Relaxed surfaces of NaKAl2Se2Te2 (C2/c)

Miller indices refer to the conventional cell with roughly a = 11.6 Å, b = 11.2 Å, c = 15.3 Å, beta = 98.8°. A slab's termination, or an adsorbate's site, needn't be the most stable one. Unless it was free, the lattice is the bulk crystal's, which may come from another functional.

A (11-2) slab (16 Al, 8 K, 8 Na, 16 Se and 16 Te atoms), relaxed in r2SCAN+rVV10 with the first 20 atoms held:
64
Lattice="8.0265 0 0 1.5048 20.7508 0 0 0 28.2123" pbc="T T F"
Al 1.998 1.173 11.797
Te 7.739 9.472 12.048
Te 3.778 9.711 12.092
K 5.901 2.114 13.543
Al 7.531 16.883 13.625
Se 7.98 4.804 13.739
Se 4.008 4.92 13.822
Na 3.778 12.475 13.789
Te 7.437 19.457 13.828
K 1.839 7.534 13.895
K 7.692 13.217 14.318
Te 2.094 1.294 14.384
Na 5.753 8.276 14.424
Se 5.523 15.831 14.39
Se 1.551 15.947 14.473
Al 2 3.867 14.587
K 3.63 18.637 14.669
Te 5.754 11.04 16.121
Te 1.793 11.279 16.164
Al 7.533 19.578 16.416
Te 7.832 14.135 7.905
Al 7.797 11.667 8.317
Se 5.785 10.516 8.527
Se 1.775 10.524 8.616
K 3.751 13.297 8.733
K 7.826 7.919 8.837
Na 5.931 2.792 9.064
Te 5.941 5.585 10.274
Te 1.947 5.878 10.375
Al 7.77 14.164 10.573
Se 8.009 2.122 10.867
Se 3.923 2.24 10.892
Al 5.821 10.819 10.938
Al 1.688 10.825 11.025
Te 7.692 16.685 11
Te 3.677 19.451 11.067
Na 8.747 19.878 11.071
Al 8.045 4.473 11.37
Al 3.861 4.539 11.463
Se 5.771 13.146 11.451
Se 1.727 13.169 11.531
Na 2.802 16.643 11.904
Na 6.73 4.108 16.309
Se 7.804 7.582 16.682
Al 5.67 16.212 16.749
Se 3.76 7.605 16.762
Al 1.487 16.278 16.843
Na 0.785 0.873 17.141
Te 5.854 1.3 17.145
Te 1.839 4.065 17.212
Al 7.843 9.926 17.187
Al 3.711 9.932 17.275
Se 5.608 18.511 17.32
Se 1.522 18.628 17.345
Al 1.762 6.586 17.639
Te 7.584 14.872 17.837
Te 3.591 15.165 17.939
Na 3.6 17.958 19.148
K 1.706 12.831 19.376
K 5.78 7.454 19.48
Se 7.756 10.227 19.597
Se 3.746 10.235 19.685
Al 1.735 9.084 19.896
Te 1.699 6.616 20.307

A (110) slab (16 Al, 8 K, 8 Na, 16 Se and 16 Te atoms), relaxed in r2SCAN+rVV10 with the first 26 atoms held:
64
Lattice="8.0265 0 0 1.8743 15.2258 0 0 0 30.7172" pbc="T T F"
Te 3.784 14.876 12.547
K 5.716 0.821 12.638
Na 3.778 8.237 12.784
Al 7.855 3.991 13.046
Al 3.706 3.929 13.13
Te 5.754 5.527 13.177
Te 1.793 5.646 13.388
K 7.692 8.306 13.693
Na 2.827 12.159 14.196
Te 7.724 13.013 14.226
Al 1.815 1.143 14.653
Se 7.795 2.394 14.829
Se 3.823 2.405 14.971
Se 5.523 9.924 15.746
Se 1.551 9.935 15.888
Al 7.531 11.187 16.064
Na 6.52 0.171 16.521
Te 3.497 14.543 16.491
K 1.655 4.024 17.024
Te 7.554 6.683 17.329
Te 3.593 6.803 17.541
Al 5.641 8.401 17.587
Al 1.492 8.339 17.672
Na 5.568 4.093 17.933
K 3.63 11.509 18.079
Te 7.437 12.68 18.17
Se 5.739 10.613 7.777
Se 1.762 10.708 7.901
Te 1.853 0.807 8.233
Al 7.722 11.563 8.433
Na 6.972 0.863 8.874
K 1.807 4.658 8.976
Te 3.745 7.612 9.658
Al 5.812 9.192 9.695
K 3.828 12.733 9.699
Te 7.772 7.484 9.757
Al 1.686 9.209 9.759
Te 7.51 13.542 10.053
Na 5.765 5.046 10.216
Al 1.856 1.506 10.667
Se 7.84 2.878 10.912
Se 3.805 2.912 10.964
Se 1.71 10.437 11.847
Se 5.695 10.395 11.784
Al 7.691 11.699 11.967
Al 1.656 0.63 18.751
Se 3.651 1.935 18.933
Se 7.637 1.893 18.87
Se 5.542 9.418 19.753
Se 1.507 9.452 19.805
Al 7.491 10.824 20.05
Na 3.582 7.283 20.501
Te 3.711 14.014 20.664
Al 3.534 3.138 21.023
Al 7.66 3.121 20.958
Te 1.575 4.846 20.96
K 7.392 14.823 21.018
Te 5.602 4.718 21.059
K 7.54 7.672 21.741
Na 2.375 11.467 21.843
Al 1.625 0.767 22.284
Te 7.494 11.522 22.484
Se 7.585 1.622 22.817
Se 3.608 1.716 22.94

A (11-1) slab (16 Al, 8 K, 8 Na, 16 Se and 16 Te atoms), relaxed in r2SCAN+rVV10 with the first 22 atoms held:
64
Lattice="8.0265 0 0 1.6895 16.3346 0 0 0 29.8119" pbc="T T F"
K 5.716 5.217 12.339
Te 1.909 4.151 12.831
Al 5.641 14.248 12.963
Al 1.492 14.236 13.067
Se 7.795 7.659 13.484
Se 3.823 7.738 13.603
Te 7.554 12.623 13.575
Te 3.593 12.831 13.702
Al 5.844 1.12 13.845
Al 1.815 6.481 13.941
Se 5.57 16.193 14.377
Se 9.542 16.24 14.418
K 1.655 10.153 14.607
Te 5.85 3.343 15.205
Na 5.568 10.657 15.366
Na 0.952 2.583 15.595
Na 6.52 6.543 16.046
Na 3.593 14.805 16.275
Te 1.623 5.784 16.436
K 7.507 15.309 17.035
Se 7.646 9.221 17.223
Se 3.592 9.269 17.264
Te 7.842 16.028 7.562
Na 5.716 7.286 8.348
Na 2.804 16.223 8.357
Na 6.823 2.616 8.512
Te 1.84 2.844 8.667
K 7.671 12.362 9.617
Se 7.805 6.156 9.848
Se 3.693 6.191 9.893
Al 7.582 15.881 10.068
Al 1.752 4.813 10.269
Te 5.732 9.574 10.443
Te 1.755 9.813 10.645
Se 5.532 14.644 10.608
Na 3.691 12.28 10.693
Se 1.61 14.689 10.739
Al 7.845 8.148 11.148
Al 3.661 8.14 11.236
Te 5.734 1.82 11.351
K 2.002 0.99 11.745
Al 5.675 2.631 17.677
Al 1.628 7.992 17.781
Te 5.555 12.634 17.873
Te 1.589 12.801 17.917
Se 3.677 1.402 17.984
Se 7.735 1.503 18.051
Al 7.644 11.253 18.511
Al 3.514 11.246 18.599
Te 5.591 4.943 18.968
K 1.832 3.821 19.398
K 5.563 8.227 19.93
Al 3.794 0.759 20.316
Te 1.554 7.167 20.305
Al 7.743 0.755 20.352
Te 3.46 15.561 20.636
Te 7.443 15.47 20.695
Al 1.555 9.621 20.774
Se 7.57 10.766 20.888
Al 5.777 3.378 21.012
Se 3.562 10.762 20.974
Se 3.761 2.633 21.822
Se 7.819 2.692 21.797
K 1.522 13.223 21.931

A (101) slab (24 Al, 12 K, 12 Na, 24 Se and 24 Te atoms), relaxed in r2SCAN+rVV10 with the first 44 atoms held:
96
Lattice="11.2198 0 0 0 20.6719 0 0 0 28.6048" pbc="T T F"
Na 8.588 6.746 11.977
Na 8.242 17.082 11.977
Se 3.48 3.782 12.135
Se 2.13 14.118 12.135
Te 3.368 7.872 12.229
Te 7.852 9.976 12.178
Te 2.242 18.208 12.229
Te 8.978 20.312 12.178
Se 9.09 3.73 12.273
Se 7.74 14.066 12.273
Na 2.978 0.766 12.43
Al 10.452 1.763 12.372
Na 2.632 11.102 12.43
Al 6.378 12.099 12.372
K 0.743 5.132 13.446
K 4.867 15.468 13.446
Al 7.676 3.644 14.217
Te 6.349 5.876 14.157
Al 9.154 13.98 14.217
Te 10.481 16.212 14.157
Se 0.686 1.798 14.302
Se 6.156 1.798 14.302
Se 4.924 12.134 14.302
Se 10.674 12.134 14.302
Te 10.481 8.056 14.448
Al 9.154 10.288 14.388
Te 6.349 18.392 14.448
Al 7.676 20.624 14.388
K 4.867 8.8 15.159
K 0.743 19.136 15.159
Al 10.452 1.832 16.233
Na 2.978 2.83 16.175
Al 6.378 12.168 16.233
Na 2.632 13.166 16.175
Se 7.74 10.202 16.332
Se 9.09 20.538 16.332
Te 8.978 3.956 16.427
Te 2.242 6.06 16.375
Te 7.852 14.292 16.427
Te 3.368 16.396 16.375
Se 2.13 10.15 16.47
Se 3.48 20.486 16.47
Na 8.242 7.186 16.627
Na 8.588 17.522 16.627
Te 3.369 3.619 7.892
Te 2.24 13.955 7.892
Se 3.307 7.756 8.101
Se 2.303 18.092 8.101
Na 3.12 0.475 8.443
Na 2.49 10.811 8.443
Al 4.377 5.784 8.644
Al 1.233 16.12 8.644
K 5.877 8.899 9.725
K 10.953 19.235 9.725
Se 6.234 5.708 10.07
Al 1.832 7.688 10.104
Se 10.595 16.044 10.07
Al 3.778 18.024 10.104
Te 0.703 1.708 10.208
Al 2.048 3.94 10.19
Se 0.51 5.72 10.158
Te 0.398 9.756 10.216
Te 4.907 12.044 10.208
Al 3.562 14.276 10.19
Se 5.1 16.056 10.158
Te 5.212 20.092 10.216
K 6.444 2.4 10.843
K 10.386 12.736 10.843
Al 4.812 5.754 12.083
Al 0.798 16.09 12.083
Al 0.798 8.178 16.522
Al 4.812 18.514 16.522
K 6.444 1.196 17.761
K 10.386 11.532 17.761
Te 0.703 1.888 18.397
Te 5.212 4.175 18.389
Se 5.1 8.212 18.447
Al 3.562 9.992 18.415
Te 4.907 12.224 18.397
Te 0.398 14.511 18.389
Se 0.51 18.548 18.447
Al 2.048 20.328 18.415
Al 3.778 6.243 18.501
Se 10.595 8.223 18.535
Al 1.832 16.579 18.501
Se 6.234 18.559 18.535
K 10.953 5.032 18.88
K 5.877 15.368 18.88
Al 1.233 8.148 19.96
Al 4.377 18.484 19.96
Na 3.12 3.121 20.162
Na 2.49 13.457 20.162
Se 2.303 6.176 20.504
Se 3.307 16.511 20.504
Te 2.24 10.313 20.713
Te 3.369 20.649 20.713

A (111) slab (16 Al, 8 K, 8 Na, 16 Se and 16 Te atoms), relaxed in r2SCAN+rVV10 with the first 26 atoms held:
64
Lattice="8.0265 0 0 2.059 18.0447 0 0 0 27.9043" pbc="T T F"
Te 7.628 14.309 11.713
Se 1.643 10.769 11.812
Te 3.497 7.274 11.945
Se 5.698 10.716 11.945
K 3.63 3.85 12.031
Te 3.667 14.323 11.955
Na 8.394 8.027 12.349
Se 5.57 1.22 12.621
Te 7.437 4.861 12.63
Na 5.652 16.914 12.557
Se 1.516 1.212 12.683
Al 7.533 2.375 13.357
K 9.566 16.575 13.403
Al 3.503 7.417 14.547
K 3.529 11.262 14.502
Se 1.494 8.579 15.222
Te 3.599 4.931 15.275
Se 5.466 8.572 15.284
Na 7.443 10.923 15.348
Na 2.642 1.765 15.555
K 7.406 5.942 15.873
Te 9.428 13.514 15.949
Te 7.539 2.518 15.959
Se 7.398 17.121 15.96
Se 3.426 17.068 16.092
Te 5.467 13.528 16.192
Te 3.832 9.331 8.441
Al 3.643 11.804 8.41
Se 1.627 12.973 8.516
K 3.629 15.566 8.474
Se 5.645 12.997 8.569
Na 2.71 5.979 9.021
K 7.571 10.207 8.981
Na 7.604 15.624 8.983
Te 7.835 7 9.22
Te 9.564 17.972 9.216
Se 1.474 3.418 9.346
Se 5.474 3.577 9.276
Te 5.634 17.987 9.502
Al 7.508 4.607 10.023
Al 5.624 1.433 10.212
Al 1.448 1.276 10.269
Al 5.6 12.877 11.022
Al 1.684 12.966 10.968
Al 3.692 9.677 11.089
Al 7.344 0.115 16.815
Al 3.384 14.871 16.937
Al 7.495 14.96 16.882
Al 1.562 8.516 17.636
Al 5.412 8.359 17.693
Al 3.528 5.185 17.881
Te 7.461 9.85 18.403
Se 5.562 6.215 18.628
Se 1.536 6.374 18.559
Te 3.201 2.792 18.684
Te 3.531 9.864 18.688
Na 8.326 3.813 18.883
Na 5.491 12.212 18.921
K 5.524 17.629 18.923
Se 7.45 14.84 19.335
K 1.439 12.27 19.43
Se 3.441 14.863 19.388
Te 7.204 0.461 19.463
Al 9.452 16.033 19.494

A (110) slab (24 Al, 12 K, 12 Na, 24 Se and 24 Te atoms), relaxed in r2SCAN+rVV10 with the first 38 atoms held:
96
Lattice="8.0265 0 0 1.8743 15.2258 0 0 0 38.6833" pbc="T T F"
Al 1.815 1.143 14.653
Se 7.795 2.394 14.829
Se 3.823 2.405 14.971
Se 5.523 9.924 15.746
Se 1.551 9.935 15.888
Al 7.531 11.187 16.064
Na 6.52 0.171 16.521
Te 3.497 14.543 16.491
K 1.655 4.024 17.024
Te 7.554 6.683 17.329
Te 3.593 6.803 17.541
Al 5.641 8.401 17.587
Al 1.492 8.339 17.672
Na 5.568 4.093 17.933
K 3.63 11.509 18.079
Te 7.437 12.68 18.17
Al 1.629 0.594 18.763
Se 7.646 1.935 18.854
Se 3.592 1.956 18.913
Se 1.516 9.43 19.829
Se 5.57 9.409 19.77
Al 7.533 10.77 19.921
Te 3.599 13.911 20.513
K 7.406 15.081 20.604
Na 3.593 7.271 20.75
Al 7.67 3.025 21.012
Al 3.521 2.964 21.096
Te 5.569 4.562 21.143
Te 1.608 4.681 21.354
K 7.507 7.341 21.659
Na 2.642 11.194 22.162
Te 7.539 12.047 22.192
Al 1.631 0.178 22.619
Se 7.611 1.429 22.795
Se 3.639 1.44 22.937
Se 5.339 8.959 23.712
Se 1.367 8.97 23.854
Al 7.346 10.221 24.03
Se 5.701 10.674 7.833
Se 1.741 10.739 7.956
Te 1.781 1.133 8.252
Al 7.701 11.617 8.462
K 1.794 4.837 8.921
Na 6.901 1.141 8.957
K 3.799 12.929 9.595
Te 7.728 7.611 9.839
Al 5.748 9.307 9.794
Al 1.664 9.316 9.876
Te 3.704 7.711 9.966
Te 7.522 13.661 10.006
Na 5.744 5.315 10.625
Al 1.819 1.783 10.702
Se 3.789 3.157 11.045
Se 7.813 3.154 11.009
Se 5.634 10.573 11.833
Se 1.661 10.607 11.904
Al 7.635 11.856 11.969
Te 3.764 15.023 12.42
K 5.681 0.905 12.632
Al 7.841 4.134 13.213
Al 3.688 4.058 13.263
Na 3.759 8.447 13.257
K 7.681 8.421 13.555
Te 5.733 5.61 13.69
Te 1.782 5.749 13.667
Na 2.796 12.364 14.086
Te 7.649 13.093 14.253
Te 3.387 13.497 24.431
Na 8.24 14.226 24.597
Te 7.38 5.616 25.016
Te 3.429 5.755 24.994
K 1.481 2.944 25.128
Na 5.403 2.917 25.427
Al 5.474 7.306 25.42
Al 1.321 7.231 25.471
K 3.48 10.459 26.051
Te 7.273 11.568 26.263
Al 3.401 14.735 26.715
Se 7.501 0.758 26.779
Se 3.528 0.792 26.85
Se 5.373 8.207 27.639
Se 1.349 8.211 27.675
Al 7.343 9.582 27.981
Na 3.418 6.05 28.058
Te 5.458 3.654 28.718
Te 3.514 12.929 28.677
Al 7.498 2.048 28.808
Te 1.434 3.754 28.844
Al 3.414 2.058 28.89
K 7.237 13.661 29.088
Na 2.261 10.224 29.726
K 7.368 6.527 29.762
Al 3.335 14.973 30.222
Te 7.381 10.232 30.432
Se 7.421 0.626 30.728
Se 3.461 0.691 30.851

A (111) slab (24 Al, 12 K, 12 Na, 24 Se and 24 Te atoms), relaxed in r2SCAN+rVV10 with the first 36 atoms held:
96
Lattice="8.0265 0 0 2.059 18.0447 0 0 0 34.626" pbc="T T F"
Al 7.533 2.375 13.357
K 9.566 16.575 13.403
Al 3.503 7.417 14.547
K 3.529 11.262 14.502
Se 1.494 8.579 15.222
Te 3.599 4.931 15.275
Se 5.466 8.572 15.284
Na 7.443 10.923 15.348
Na 2.642 1.765 15.555
K 7.406 5.942 15.873
Te 9.428 13.514 15.949
Te 7.539 2.518 15.959
Se 7.398 17.121 15.96
Se 3.426 17.068 16.092
Te 5.467 13.528 16.192
Al 7.346 0.068 16.802
Al 7.515 14.94 16.939
Al 3.366 14.848 16.988
Al 1.518 8.606 17.638
Al 5.395 8.513 17.687
Al 3.505 5.341 17.824
Te 7.443 9.926 18.434
Se 1.458 6.386 18.534
Te 3.312 2.891 18.667
Se 5.513 6.333 18.666
Te 3.482 9.94 18.677
K 5.504 17.512 18.753
Na 8.21 3.644 19.071
Na 5.468 12.531 19.278
Se 7.444 14.881 19.342
Te 7.253 0.478 19.351
Se 3.39 14.874 19.404
K 9.382 12.192 20.124
Al 9.407 16.037 20.079
K 3.344 6.879 21.223
Al 3.318 3.034 21.269
Te 3.758 9.314 8.35
K 3.602 15.519 8.442
Al 3.628 11.796 8.49
Se 1.591 12.939 8.617
Se 5.646 12.974 8.634
Na 2.909 5.677 8.949
Te 8.008 6.807 8.948
K 7.531 10.101 8.921
Se 1.452 3.231 9.331
Se 5.44 3.53 9.334
Te 9.492 17.858 9.306
Na 7.593 15.433 9.368
Te 5.621 17.832 9.675
Al 7.541 4.516 9.971
Al 1.411 1.121 10.327
Al 5.573 1.372 10.264
Al 3.699 9.575 11.007
Al 5.591 12.812 11.088
Al 1.658 12.855 11.075
Se 1.656 10.592 11.76
Se 5.688 10.59 11.85
Te 3.668 7.179 11.929
Na 8.506 7.697 11.881
Te 3.644 14.252 11.997
K 3.42 3.763 12.06
Te 7.616 14.049 12.114
Te 7.57 4.82 12.602
Se 1.463 1.104 12.741
Se 5.546 1.24 12.671
Na 5.669 17.013 12.906
Na 7.241 6.441 21.72
Se 1.362 4.305 21.885
Te 3.281 0.589 22.024
Se 5.306 4.169 21.955
Te 5.295 9.405 22.512
K 7.432 1.646 22.566
Te 1.24 9.202 22.629
Na 4.404 15.757 22.745
Te 9.242 16.275 22.697
Se 7.222 12.864 22.776
Se 3.228 12.861 22.866
Al 7.32 10.641 23.538
Al 3.226 10.599 23.551
Al 9.211 13.879 23.619
Al 1.414 4.288 24.299
Al 5.279 4.037 24.362
Al 3.311 0.893 24.655
Te 7.29 5.622 24.951
Se 5.412 1.879 25.292
Se 1.373 2.178 25.295
Te 3.418 5.595 25.32
Na 5.317 8.021 25.258
K 5.379 13.352 25.705
Te 4.902 16.646 25.678
Na 10.001 17.777 25.677
Se 3.293 10.515 26.009
Se 7.264 10.48 25.992
Al 9.283 11.658 26.136
K 1.282 7.934 26.184
Te 9.152 14.14 26.276

A (11-1) slab (24 Al, 12 K, 12 Na, 24 Se and 24 Te atoms), relaxed in r2SCAN+rVV10 with the first 39 atoms held:
96
Lattice="8.0265 0 0 1.6895 16.3346 0 0 0 37.2372" pbc="T T F"
Al 1.815 6.481 13.941
Se 5.57 16.193 14.377
Se 9.542 16.24 14.418
K 1.655 10.153 14.607
Te 5.85 3.343 15.205
Na 5.568 10.657 15.366
Na 0.952 2.583 15.595
Na 6.52 6.543 16.046
Na 3.593 14.805 16.275
Te 1.623 5.784 16.436
K 7.507 15.309 17.035
Se 7.646 9.221 17.223
Se 3.592 9.269 17.264
Al 5.657 2.645 17.7
Al 1.629 8.006 17.797
Te 5.569 12.631 17.94
Se 3.649 1.388 18.038
Te 1.608 12.838 18.066
Se 7.704 1.467 18.157
Al 7.67 11.225 18.574
Al 3.521 11.213 18.678
Te 5.563 4.976 18.811
K 1.756 3.909 19.303
K 5.532 8.259 19.764
Te 1.725 7.193 20.256
Al 3.767 0.956 20.389
Al 7.644 0.943 20.492
Se 7.611 10.702 20.91
Se 3.639 10.781 21.029
Te 7.369 15.665 21.001
Te 3.408 15.873 21.127
Al 5.659 4.163 21.27
Al 1.631 9.524 21.367
Se 3.696 2.9 21.803
Se 7.668 2.947 21.844
K 1.47 13.195 22.032
Te 5.665 6.385 22.631
Na 5.384 13.699 22.791
Na 0.768 5.625 23.02
Te 7.864 15.893 7.591
Na 5.7 7.301 8.338
Na 6.781 2.519 8.449
Na 2.823 16.17 8.406
Te 1.782 2.832 8.653
K 7.674 12.364 9.516
Se 3.649 6.192 9.847
Se 7.76 6.172 9.864
Al 7.599 15.812 10.103
Al 1.705 4.823 10.24
Te 5.707 9.581 10.436
Te 1.712 9.814 10.614
Se 5.537 14.606 10.654
Na 3.701 12.221 10.835
Se 1.628 14.646 10.797
Al 3.623 8.145 11.192
Al 7.809 8.155 11.189
Te 5.747 1.78 11.327
K 2.017 0.992 11.74
K 5.648 5.136 12.269
Te 1.839 4.165 12.8
Al 5.675 14.254 13.015
Al 1.495 14.228 13.133
Se 7.777 7.682 13.527
Se 3.795 7.776 13.555
Te 7.562 12.596 13.604
Al 5.847 1.115 13.826
Te 3.617 12.839 13.846
Na 6.309 9.513 23.433
Te 1.435 8.706 23.869
K 5.658 1.872 24.322
Na 1.67 2.056 24.32
Se 7.425 12.065 24.729
Se 3.465 12.019 24.786
Al 5.543 5.602 25.076
Te 9.451 15.56 25.103
Al 1.423 10.873 25.274
Te 5.378 15.536 25.319
Se 3.552 4.358 25.394
Se 7.594 4.433 25.427
Al 7.465 14.151 25.948
Al 3.35 14.091 25.978
Te 5.475 7.822 26.501
K 1.703 6.751 26.871
K 5.438 11.139 27.444
Al 3.661 3.608 27.692
Al 7.596 3.61 27.699
Te 1.623 2.041 27.793
Te 1.318 10.074 27.818
Te 5.621 1.969 28.003
Al 1.382 12.543 28.225
Se 7.421 13.725 28.344
Se 3.388 13.687 28.381
Al 5.631 6.182 28.477
Se 7.683 5.469 29.227
Se 3.614 5.41 29.273
K 9.435 16.142 29.387

A (101) slab (40 Al, 20 K, 20 Na, 40 Se and 40 Te atoms), relaxed in r2SCAN+rVV10 with the first 60 atoms held:
160
Lattice="11.2198 0 0 0 20.6719 0 0 0 36.9997" pbc="T T F"
Te 10.481 8.056 14.448
Al 9.154 10.288 14.388
Te 6.349 18.392 14.448
Al 7.676 20.624 14.388
K 4.867 8.8 15.159
K 0.743 19.136 15.159
Al 10.452 1.832 16.233
Na 2.978 2.83 16.175
Al 6.378 12.168 16.233
Na 2.632 13.166 16.175
Se 7.74 10.202 16.332
Se 9.09 20.538 16.332
Te 8.978 3.956 16.427
Te 2.242 6.06 16.375
Te 7.852 14.292 16.427
Te 3.368 16.396 16.375
Se 2.13 10.15 16.47
Se 3.48 20.486 16.47
Na 8.242 7.186 16.627
Al 0.768 8.183 16.569
Na 8.588 17.522 16.627
Al 4.842 18.519 16.569
K 6.353 1.216 17.643
K 10.477 11.552 17.643
Te 0.739 1.96 18.355
Al 3.544 10.064 18.414
Te 4.871 12.296 18.355
Al 2.066 20.4 18.414
Se 5.064 8.218 18.5
Se 10.534 8.218 18.5
Se 0.546 18.554 18.5
Se 6.296 18.554 18.5
Te 4.871 4.14 18.645
Al 3.544 6.372 18.585
Te 0.739 14.476 18.645
Al 2.066 16.708 18.585
K 10.477 4.884 19.356
K 6.353 15.22 19.356
Al 0.768 8.252 20.43
Na 8.242 9.25 20.372
Al 4.842 18.588 20.43
Na 8.588 19.586 20.372
Se 2.13 6.286 20.53
Se 3.48 16.622 20.53
Te 3.368 0.04 20.624
Te 7.852 2.144 20.573
Te 2.242 10.376 20.624
Te 8.978 12.48 20.573
Se 7.74 6.234 20.668
Se 9.09 16.57 20.668
Na 2.632 3.27 20.825
Al 6.378 4.267 20.767
Na 2.978 13.606 20.825
Al 10.452 14.603 20.767
K 4.867 7.636 21.841
K 0.743 17.972 21.841
Al 9.154 6.148 22.612
Te 10.481 8.38 22.552
Al 7.676 16.484 22.612
Te 6.349 18.716 22.552
Te 3.403 3.541 7.807
Te 2.207 13.877 7.807
Se 3.292 7.695 8.062
Se 2.318 18.031 8.062
Na 3.298 0.389 8.524
Na 2.312 10.725 8.524
Al 4.397 5.72 8.575
Al 1.213 16.056 8.575
K 5.945 8.872 9.634
K 10.885 19.208 9.634
Se 6.296 5.69 9.93
Se 10.534 16.026 9.93
Al 2.152 3.802 10.149
Se 0.588 5.573 10.122
Al 1.842 7.588 10.068
Al 3.458 14.138 10.149
Se 5.022 15.909 10.122
Al 3.768 17.924 10.068
Te 0.151 9.496 10.171
Te 5.459 19.832 10.171
Te 0.934 1.527 10.334
Te 4.675 11.863 10.334
K 6.654 2.33 10.733
K 10.175 12.666 10.733
Na 9.295 6.768 11.621
Na 7.535 17.104 11.621
Se 3.664 3.706 12.022
Al 4.924 5.735 11.979
Se 1.946 14.042 12.022
Al 0.686 16.071 11.979
Te 3.416 7.838 12.154
Te 7.745 9.974 12.229
Te 2.194 18.174 12.154
Te 9.085 20.31 12.229
Se 9.234 3.709 12.269
Se 7.595 14.045 12.269
Al 10.582 1.742 12.432
Al 6.248 12.078 12.432
Na 3.705 0.518 12.534
Na 1.905 10.853 12.534
K 0.917 5.097 13.424
K 4.693 15.433 13.424
Te 6.601 5.991 13.931
Te 10.229 16.327 13.931
Se 6.204 1.833 14.239
Al 7.757 3.673 14.16
Se 10.626 12.169 14.239
Al 9.073 14.009 14.16
Se 0.767 1.79 14.372
Se 4.843 12.126 14.372
Se 4.843 4.31 22.628
Se 0.767 14.646 22.628
Al 9.073 2.427 22.84
Se 10.626 4.267 22.761
Al 7.757 12.763 22.84
Se 6.204 14.603 22.761
Te 10.229 0.109 23.069
Te 6.601 10.445 23.069
K 4.693 1.002 23.576
K 0.917 11.338 23.576
Na 1.905 5.582 24.466
Na 3.705 15.918 24.466
Al 6.248 4.358 24.567
Al 10.582 14.694 24.567
Se 7.595 2.391 24.731
Se 9.234 12.727 24.731
Te 7.745 6.462 24.771
Te 3.416 8.598 24.846
Te 9.085 16.798 24.771
Te 2.194 18.934 24.846
Al 0.686 0.365 25.021
Se 1.946 2.394 24.978
Al 4.924 10.701 25.021
Se 3.664 12.73 24.978
Na 9.295 9.668 25.379
Na 7.535 20.004 25.379
K 10.175 3.77 26.266
K 6.654 14.106 26.266
Te 4.675 4.572 26.666
Te 0.934 14.908 26.666
Te 0.151 6.94 26.828
Te 5.459 17.276 26.828
Se 5.022 0.527 26.878
Al 3.458 2.298 26.851
Al 1.842 8.848 26.932
Se 0.588 10.863 26.878
Al 2.152 12.634 26.851
Al 3.768 19.184 26.932
Se 10.534 0.41 27.07
Se 6.296 10.746 27.07
K 5.945 7.564 27.366
K 10.885 17.9 27.366
Al 1.213 0.38 28.425
Al 4.397 10.716 28.425
Na 2.312 5.71 28.476
Na 3.298 16.046 28.476
Se 3.292 8.741 28.937
Se 2.318 19.077 28.937
Te 2.207 2.559 29.193
Te 3.403 12.895 29.193

A (112) slab (16 Al, 8 K, 8 Na, 16 Se and 16 Te atoms), relaxed in r2SCAN+rVV10 with the first 32 atoms held:
64
Lattice="8.0265 0 0 2.2437 23.4132 0 0 0 28.5472" pbc="T T F"
Se 5.708 5.006 11.935
Se 1.736 4.917 12.047
Al 5.826 2.636 12.248
Te 7.997 20.817 12.241
Al 1.677 2.534 12.268
Na 3.011 7.698 12.32
Te 4.036 20.76 12.477
Te 7.909 8.303 12.923
Al 7.716 5.714 13.027
Te 3.968 10.811 12.96
Al 3.872 13.401 12.977
K 7.775 11.607 13.824
Na 6.022 23.069 13.797
Se 1.863 14.321 13.957
Se 5.836 14.296 14.014
K 3.898 17.097 14.037
Se 5.755 1.889 14.533
K 9.936 22.502 14.51
Se 1.701 1.865 14.59
K 3.815 4.579 14.723
Na 7.812 16.53 14.751
Al 3.874 10.472 15.52
Al 7.718 2.785 15.57
Te 7.622 5.375 15.587
Te 3.682 7.883 15.624
Te 9.798 18.839 16.07
Na 8.579 8.488 16.227
Al 5.765 13.55 16.3
Al 1.887 13.652 16.28
Te 5.837 18.782 16.307
Se 1.828 11.269 16.5
Se 5.882 11.18 16.612
Te 3.98 16.969 7.57
K 8.036 17.705 8.436
Al 3.994 19.312 8.44
Se 6.033 20.417 8.8
Se 1.992 20.5 8.76
K 4.041 23.008 9.23
Na 7.971 22.747 9.906
Al 3.978 16.511 10.209
Te 3.672 13.974 10.401
Te 7.737 1.339 11.051
Te 3.777 1.424 11.147
Al 5.959 19.642 11.129
Al 2.062 19.806 11.101
Se 6.037 17.265 11.241
Se 1.986 17.445 11.227
Na 8.696 14.811 11.436
Na 2.895 1.375 17.112
Se 3.821 22.154 17.321
Se 7.797 22.334 17.306
Te 7.813 14.762 17.4
Al 3.746 19.793 17.446
Al 7.875 19.957 17.418
Te 3.853 14.847 17.497
Te 7.919 2.212 18.147
Al 9.856 23.088 18.338
Na 5.864 16.852 18.641
K 1.766 16.591 19.317
Se 7.801 19.182 19.747
Se 3.816 19.099 19.787
Al 9.84 20.287 20.107
K 5.798 21.894 20.111
Te 9.854 22.63 20.977
